Relaxed crystal structures

Ca13Nb3Si8O36 (P1), relaxed in r2SCAN:
{"group": "P1", "cell": {"a": 7.306, "b": 10.432, "c": 10.824, "alpha": 89.8, "beta": 70.73, "gamma": 89.8}, "sites": [["Ca", "1a", 0, 0, 0], ["Ca", "1a", -0.0018, 0.3092, 0.4978], ["Ca", "1a", 0.1333, 0.5187, 0.7359], ["Ca", "1a", 0.2931, 0.018, 0.4012], ["Ca", "1a", 0.3126, 0.2794, 0.8824], ["Ca", "1a", 0.4256, 0.8043, 0.641], ["Ca", "1a", 0.4436, 0.5006, 0.1321], ["Ca", "1a", 0.4965, 0.3196, 0.5091], ["Ca", "1a", 0.4978, -0.0001, 0.0084], ["Ca", "1a", 0.6137, 0.5275, 0.7614], ["Ca", "1a", 0.6419, 0.7834, 0.2421], ["Ca", "1a", 0.9298, 0.4883, 0.1496], ["Ca", "1a", 0.9286, 0.8051, 0.6408], ["Nb", "1a", 0.1225, 0.7888, 0.2523], ["Nb", "1a", 0.8134, 0.0135, 0.3852], ["Nb", "1a", 0.8173, 0.2922, 0.8795], ["Si", "1a", 0.1961, 0.0949, 0.6812], ["Si", "1a", 0.1973, 0.2097, 0.1885], ["Si", "1a", 0.3031, 0.7265, 0.9487], ["Si", "1a", 0.3052, 0.5934, 0.4417], ["Si", "1a", 0.626, 0.22, 0.1957], ["Si", "1a", 0.6253, 0.0736, 0.6994], ["Si", "1a", 0.7377, 0.7104, 0.9608], ["Si", "1a", 0.74, 0.5941, 0.449], ["O", "1a", 0.0008, 0.9033, 0.4271], ["O", "1a", 0.039, 0.1462, 0.816], ["O", "1a", 0.0415, 0.1512, 0.3219], ["O", "1a", 0.1589, 0.6671, 0.087], ["O", "1a", 0.1732, 0.9476, 0.6461], ["O", "1a", 0.1792, 0.3614, 0.1708], ["O", "1a", 0.2013, 0.6813, 0.5669], ["O", "1a", 0.215, 0.1326, 0.0562], ["O", "1a", 0.2227, 0.18, 0.551], ["O", "1a", 0.2535, 0.4454, 0.4746], ["O", "1a", 0.2801, 0.8791, 0.9456], ["O", "1a", 0.284, 0.6411, 0.3038], ["O", "1a", 0.3069, 0.659, 0.815], ["O", "1a", 0.3528, 0.885, 0.2183], ["O", "1a", 0.4002, 0.1731, 0.2197], ["O", "1a", 0.4, 0.1121, 0.714], ["O", "1a", 0.4075, 0.4016, 0.7076], ["O", "1a", 0.5154, 0.6795, 0.9586], ["O", "1a", 0.5405, 0.6178, 0.4106], ["O", "1a", 0.5785, 0.3806, 0.9432], ["O", "1a", 0.5835, 0.9182, 0.4348], ["O", "1a", 0.6391, 0.3709, 0.2113], ["O", "1a", 0.6475, 0.1464, 0.8257], ["O", "1a", 0.6485, 0.9224, 0.708], ["O", "1a", 0.6663, 0.1457, 0.3171], ["O", "1a", 0.7121, 0.6665, 0.5848], ["O", "1a", 0.7341, 0.6257, 0.0879], ["O", "1a", 0.7476, 0.1605, 0.0535], ["O", "1a", 0.7515, 0.8598, 0.9987], ["O", "1a", 0.7567, 0.1285, 0.5544], ["O", "1a", 0.7833, 0.4435, 0.45], ["O", "1a", 0.8726, 0.6637, 0.8191], ["O", "1a", 0.8861, 0.372, 0.7166], ["O", "1a", 0.8895, 0.6664, 0.3215], ["O", "1a", 0.9149, 0.9206, 0.2183], ["O", "1a", 0.9924, 0.3846, 0.9381]]}

Ca2NiWO6 (P21/c), relaxed in r2SCAN:
{"group": "P2_1/c", "cell": {"a": 5.379, "b": 5.538, "c": 9.333, "beta": 124.82}, "sites": [["Ca", "4e", 0.2352, 0.053, 0.7476], ["Ni", "2a", 0, 0, 0], ["W", "2d", 0.5, 0, 0.5], ["O", "4e", 0.1686, 0.1954, 0.4567], ["O", "4e", 0.2596, 0.7151, 0.4517], ["O", "4e", 0.3469, 0.0263, 0.2581]]}

Ca2MnReO6 (P21/c), relaxed in r2SCAN:
{"group": "P2_1/c", "cell": {"a": 5.406, "b": 5.595, "c": 9.371, "beta": 124.48}, "sites": [["Ca", "4e", 0.2331, 0.0582, 0.7449], ["Mn", "2a", 0, 0, 0], ["Re", "2d", 0.5, 0, 0.5], ["O", "4e", 0.158, 0.1901, 0.4532], ["O", "4e", 0.272, 0.718, 0.4491], ["O", "4e", 0.3506, 0.0312, 0.2568]]}

Ca2FeMoO6 (P21/c), relaxed in r2SCAN:
{"group": "P2_1/c", "cell": {"a": 5.387, "b": 5.535, "c": 9.368, "beta": 124.97}, "sites": [["Ca", "4e", 0.2371, 0.051, 0.7485], ["Fe", "2a", 0, 0, 0], ["Mo", "2d", 0.5, 0, 0.5], ["O", "4e", 0.1666, 0.1998, 0.4571], ["O", "4e", 0.2575, 0.7121, 0.4544], ["O", "4e", 0.3397, 0.0237, 0.255]]}

CaMnSi2O6 (C2/c), relaxed in r2SCAN:
{"group": "C2/c", "cell": {"a": 9.949, "b": 9.093, "c": 5.271, "beta": 104.89}, "sites": [["Ca", "4e", 0, 0.1981, 0.25], ["Mn", "4e", 0, 0.5934, 0.25], ["Si", "8f", 0.2124, 0.0926, 0.7629], ["O", "8f", 0.1208, 0.4063, 0.1543], ["O", "8f", 0.1364, 0.2445, 0.6709], ["O", "8f", 0.1516, 0.0197, 0.0031]]}

Ca2GaTaO6 (P21/m), relaxed in r2SCAN:
{"group": "P2_1/m", "cell": {"a": 5.408, "b": 7.699, "c": 5.546, "beta": 90.23}, "sites": [["Ca", "2e", 0.0111, 0.25, 0.438], ["Ca", "2e", 0.4929, 0.25, 0.9621], ["Ga", "2a", 0, 0, 0], ["Ta", "2d", 0.5, 0, 0.5], ["O", "2e", 0.5883, 0.25, 0.5255], ["O", "2e", 0.9135, 0.25, 0.0259], ["O", "4f", 0.2086, 0.0435, 0.7024], ["O", "4f", 0.2986, 0.0452, 0.2101]]}
